Relaxed structures: Ga(010) on N-ended TaN(0001) (tungsten carbide structure)

The metal film is strained to fit the substrate, and the learned potential PET-MAD placed it. DFT then relaxed the substrate's upper half and the film's two nearest planes, with the rest of the film rigid.

The strained film alone (72 Ga atoms), relaxed in r2SCAN+rVV10:
72
Lattice="-4.3948 -7.6119 0 13.1842 -2.5373 0 0 0 28.9574" pbc="T T F"
Ga 6.949 -8.688 13.517
Ga 8.682 -4.343 13.46
Ga 3.375 -6.447 13.838
Ga -0.7 -4.161 13.768
Ga 1.981 -4.13 13.815
Ga 9.635 -8.082 13.934
Ga 6.036 -6.117 13.897
Ga 7.99 -1.731 13.886
Ga 11.337 -4.289 13.993
Ga -2.831 -7.807 15.314
Ga -0.2 -7.933 15.449
Ga 5.7 -2.461 15.385
Ga 1.08 -5.631 15.749
Ga 5.138 -8.028 15.769
Ga 7.808 -7.157 15.762
Ga 10.183 -6.001 15.758
Ga 4.392 -4.817 15.784
Ga 7.22 -4.522 15.797
Ga 9.611 -3.071 15.764
Ga 2.908 -2.568 15.76
Ga 0.192 -2.475 15.766
Ga 12.228 -2.407 15.785
Ga -1.532 -5.647 15.971
Ga 2.477 -7.844 16.056
Ga 8.559 -9.603 18.235
Ga 4.897 -7.488 18.235
Ga 7.453 -7.29 18.235
Ga -2.069 -6.867 18.235
Ga 10.756 -5.797 18.235
Ga 1.235 -5.374 18.235
Ga 3.791 -5.175 18.235
Ga 7.094 -3.682 18.235
Ga 9.65 -3.484 18.235
Ga 0.128 -3.061 18.235
Ga 3.432 -1.568 18.235
Ga 5.988 -1.369 18.235
Ga 6.354 -9.193 19.66
Ga 9.658 -7.7 19.66
Ga 0.136 -7.277 19.66
Ga 2.692 -7.078 19.66
Ga 5.996 -5.585 19.66
Ga 8.552 -5.387 19.66
Ga -0.97 -4.964 19.66
Ga 11.855 -3.894 19.66
Ga 2.333 -3.471 19.66
Ga 4.889 -3.272 19.66
Ga 8.193 -1.779 19.66
Ga 1.227 -1.158 19.66
Ga 6.728 -8.545 22.017
Ga 9.284 -8.347 22.017
Ga -0.238 -7.924 22.017
Ga 3.066 -6.431 22.017
Ga 5.622 -6.232 22.017
Ga 8.925 -4.739 22.017
Ga 11.482 -4.541 22.017
Ga -0.597 -4.317 22.017
Ga 1.96 -4.118 22.017
Ga 5.263 -2.625 22.017
Ga 7.819 -2.426 22.017
Ga 1.601 -0.511 22.017
Ga 1.967 -8.334 23.441
Ga 4.523 -8.135 23.441
Ga 7.827 -6.642 23.441
Ga 10.383 -6.444 23.441
Ga -1.695 -6.22 23.441
Ga 0.861 -6.021 23.441
Ga 4.164 -4.528 23.441
Ga 6.721 -4.329 23.441
Ga 10.024 -2.836 23.441
Ga 12.58 -2.638 23.441
Ga 0.502 -2.413 23.441
Ga 3.058 -2.215 23.441

The substrate's slab alone (45 N and 45 Ta atoms), relaxed in r2SCAN+rVV10:
90
Lattice="-4.3948 -7.6119 0 13.1842 -2.5373 0 0 0 28.9574" pbc="T T F"
Ta -1.46 -7.615 5.5
Ta 1.469 -7.615 5.5
Ta 4.399 -7.615 5.5
Ta 7.329 -7.615 5.5
Ta -2.925 -5.078 5.5
Ta 0.004 -5.078 5.5
Ta 2.934 -5.078 5.5
Ta 5.864 -5.078 5.5
Ta 8.794 -5.078 5.5
Ta -1.46 -2.54 5.5
Ta 1.469 -2.54 5.5
Ta 4.399 -2.54 5.5
Ta 7.329 -2.54 5.5
Ta 10.259 -2.54 5.5
Ta 0.005 -0.003 5.5
N 2.929 -8.457 6.962
N 5.859 -8.457 6.962
N 8.789 -8.457 6.962
N -1.465 -5.92 6.962
N 1.464 -5.92 6.962
N 4.394 -5.92 6.962
N 7.324 -5.92 6.962
N 10.254 -5.92 6.962
N 0 -3.382 6.962
N 2.93 -3.382 6.962
N 5.859 -3.382 6.962
N 8.789 -3.382 6.962
N 11.719 -3.382 6.962
N 1.464 -0.845 6.962
N 4.394 -0.845 6.962
Ta -1.465 -7.612 8.377
Ta 1.465 -7.612 8.377
Ta 4.395 -7.612 8.377
Ta 7.325 -7.612 8.377
Ta -2.93 -5.075 8.377
Ta 0 -5.075 8.377
Ta 2.93 -5.075 8.377
Ta 5.86 -5.075 8.377
Ta 8.79 -5.075 8.377
Ta -1.465 -2.537 8.377
Ta 1.465 -2.537 8.377
Ta 4.395 -2.537 8.377
Ta 7.325 -2.537 8.377
Ta 10.254 -2.537 8.377
Ta 0 0 8.377
N 2.93 -8.457 9.773
N 5.859 -8.457 9.773
N 8.789 -8.457 9.773
N -1.465 -5.92 9.773
N 1.465 -5.92 9.773
N 4.395 -5.92 9.773
N 7.324 -5.92 9.773
N 10.254 -5.92 9.773
N 0 -3.383 9.773
N 2.93 -3.383 9.773
N 5.859 -3.383 9.773
N 8.789 -3.383 9.773
N 11.719 -3.383 9.773
N 1.465 -0.846 9.773
N 4.395 -0.846 9.773
Ta -4.391 -7.611 11.346
Ta -1.461 -7.611 11.346
Ta 1.469 -7.611 11.346
Ta 4.398 -7.611 11.346
Ta 7.328 -7.611 11.346
Ta -2.926 -5.073 11.346
Ta 0.004 -5.073 11.346
Ta 2.933 -5.073 11.346
Ta 5.863 -5.073 11.346
Ta 8.793 -5.073 11.346
Ta -1.461 -2.536 11.346
Ta 1.469 -2.536 11.346
Ta 4.398 -2.536 11.346
Ta 7.328 -2.536 11.346
Ta 10.258 -2.536 11.346
N 0.008 -8.456 12.383
N 2.938 -8.456 12.383
N 5.868 -8.456 12.383
N 8.797 -8.456 12.383
N -1.457 -5.919 12.383
N 1.473 -5.919 12.383
N 4.403 -5.919 12.383
N 7.333 -5.919 12.383
N 10.262 -5.919 12.383
N 0.008 -3.381 12.383
N 2.938 -3.381 12.383
N 5.868 -3.382 12.383
N 8.797 -3.382 12.383
N 11.727 -3.382 12.383
N 1.473 -0.844 12.383

The strained film alone (72 Ga atoms), relaxed in r2SCAN+rVV10:
72
Lattice="-4.3948 -7.6119 0 13.1842 -2.5373 0 0 0 28.9574" pbc="T T F"
Ga 6.41 -8.4 14.311
Ga 9.004 -8.143 14.285
Ga -0.518 -7.72 14.285
Ga 2.748 -6.285 14.311
Ga 5.342 -6.028 14.285
Ga 8.608 -4.594 14.311
Ga 11.201 -4.337 14.285
Ga -0.914 -4.171 14.311
Ga 1.679 -3.914 14.285
Ga 4.946 -2.48 14.311
Ga 7.539 -2.222 14.285
Ga 1.283 -0.365 14.311
Ga 1.638 -8.229 16.011
Ga 4.262 -7.91 16.003
Ga 7.498 -6.538 16.01
Ga 10.122 -6.219 16.003
Ga -2.024 -6.115 16.01
Ga 0.6 -5.796 16.003
Ga 3.836 -4.423 16.01
Ga 6.459 -4.104 16.003
Ga 9.695 -2.732 16.01
Ga 12.319 -2.413 16.003
Ga 0.173 -2.309 16.011
Ga 2.797 -1.99 16.003
Ga 8.269 -9.438 18.462
Ga 4.607 -7.324 18.462
Ga 7.163 -7.125 18.462
Ga -2.359 -6.702 18.462
Ga 10.466 -5.632 18.462
Ga 0.944 -5.209 18.462
Ga 3.501 -5.011 18.462
Ga 6.804 -3.518 18.462
Ga 9.36 -3.319 18.462
Ga -0.162 -2.896 18.462
Ga 3.142 -1.404 18.462
Ga 5.698 -1.205 18.462
Ga 6.064 -9.028 19.887
Ga 9.368 -7.535 19.887
Ga -0.154 -7.112 19.887
Ga 2.402 -6.914 19.887
Ga 5.705 -5.421 19.887
Ga 8.262 -5.222 19.887
Ga -1.26 -4.799 19.887
Ga 11.565 -3.729 19.887
Ga 2.043 -3.307 19.887
Ga 4.599 -3.108 19.887
Ga 7.903 -1.615 19.887
Ga 0.937 -0.993 19.887
Ga 6.438 -8.381 22.244
Ga 8.994 -8.182 22.244
Ga -0.528 -7.76 22.244
Ga 2.776 -6.267 22.244
Ga 5.332 -6.068 22.244
Ga 8.635 -4.575 22.244
Ga 11.191 -4.377 22.244
Ga -0.887 -4.152 22.244
Ga 1.669 -3.954 22.244
Ga 4.973 -2.461 22.244
Ga 7.529 -2.262 22.244
Ga 1.311 -0.346 22.244
Ga 1.677 -8.17 23.669
Ga 4.233 -7.971 23.669
Ga 7.537 -6.478 23.669
Ga 10.093 -6.28 23.669
Ga -1.985 -6.055 23.669
Ga 0.571 -5.857 23.669
Ga 3.874 -4.364 23.669
Ga 6.43 -4.165 23.669
Ga 9.734 -2.672 23.669
Ga 12.29 -2.474 23.669
Ga 0.212 -2.249 23.669
Ga 2.768 -2.051 23.669
